Relaxed structures: I4/mmm Ba2ZnN2(001) on Fm-3m MgO(100)

5 cells of Ba2ZnN2(001) on 10 of MgO(100), with [120] along [01-2]; the film is strained by +0.9% and +0.9% in the plane and −0.3% along its normal. The learned potential PET-MAD placed the film on the substrate, for up to three pairs of terminations. DFT then relaxed up to 6 Å on each side of the interface, with the rest of the substrate held and the rest of the film rigid, and the same atoms of each slab alone.

The strained slab of I4/mmm Ba2ZnN2(001) alone (40 Ba, 40 N and 20 Zn atoms), relaxed in r2SCAN+rVV10:
100
Lattice="2.9591 8.8772 0 -8.8772 2.9591 0 0 0 38.4" pbc="T T F"
Ba -8.433 3.868 7.509
Ba -4.294 4.46 7.512
Ba -0.147 5.05 7.511
Ba -4.883 8.605 7.511
Ba -0.74 9.195 7.511
N -2.371 2.611 7.828
N -7.105 6.161 7.828
N -2.965 6.758 7.829
N 1.182 7.344 7.827
N -3.551 10.901 7.827
Zn -6.059 2.107 9.582
Zn -1.917 2.698 9.583
Zn -6.651 6.249 9.582
Zn -2.51 6.841 9.583
Zn 1.634 7.433 9.582
N -5.801 2.157 11.379
N -1.658 2.75 11.38
N -6.392 6.301 11.379
N -2.249 6.892 11.38
N 1.893 7.485 11.38
Ba -8.303 3.909 11.547
Ba -4.16 4.5 11.548
Ba -0.018 5.092 11.547
Ba -4.752 8.643 11.547
Ba -0.61 9.234 11.547
Ba -5.915 2.138 13.974
Ba -1.772 2.729 13.974
Ba -6.506 6.28 13.974
Ba -2.364 6.872 13.974
Ba 1.779 7.464 13.974
N -8.283 3.912 14.149
N -4.14 4.504 14.149
N 0.003 5.096 14.149
N -4.732 8.647 14.149
N -0.589 9.238 14.149
Zn -8.282 3.913 15.975
Zn -4.139 4.505 15.975
Zn 0.003 5.096 15.975
Zn -4.731 8.647 15.975
Zn -0.588 9.239 15.975
N -8.282 3.912 17.8
N -4.139 4.504 17.8
N 0.003 5.096 17.8
N -4.731 8.647 17.8
N -0.588 9.239 17.8
Ba -5.914 2.138 17.975
Ba -1.772 2.73 17.975
Ba -6.506 6.281 17.975
Ba -2.363 6.872 17.975
Ba 1.779 7.464 17.975
Ba -8.282 3.913 20.411
Ba -4.139 4.505 20.411
Ba 0.004 5.097 20.411
Ba -4.731 8.648 20.411
Ba -0.588 9.239 20.411
N -5.915 2.137 20.586
N -1.773 2.728 20.586
N -6.507 6.279 20.586
N -2.365 6.871 20.586
N 1.778 7.463 20.586
Zn -5.915 2.137 22.411
Zn -1.772 2.729 22.411
Zn -6.507 6.28 22.411
Zn -2.364 6.872 22.411
Zn 1.779 7.464 22.411
N -5.915 2.137 24.237
N -1.772 2.729 24.237
N -6.507 6.28 24.237
N -2.364 6.871 24.237
N 1.779 7.463 24.237
Ba -8.282 3.913 24.412
Ba -4.139 4.505 24.412
Ba 0.004 5.097 24.412
Ba -4.731 8.648 24.412
Ba -0.588 9.239 24.412
Ba -5.916 2.136 26.828
Ba -1.774 2.728 26.828
Ba -6.508 6.279 26.828
Ba -2.366 6.871 26.828
Ba 1.777 7.463 26.828
N -8.288 3.917 26.964
N -4.146 4.509 26.964
N -0.003 5.101 26.964
N -4.737 8.651 26.964
N -0.595 9.243 26.964
Zn -8.278 3.91 28.782
Zn -4.136 4.502 28.782
Zn 0.007 5.094 28.782
Zn -4.727 8.644 28.782
Zn -0.585 9.236 28.782
N -8.269 3.902 30.588
N -4.126 4.494 30.588
N 0.017 5.086 30.588
N -4.718 8.637 30.588
N -0.575 9.229 30.588
Ba -5.9 2.134 30.954
Ba -1.757 2.726 30.954
Ba -6.492 6.277 30.954
Ba -2.349 6.869 30.954
Ba 1.794 7.46 30.954
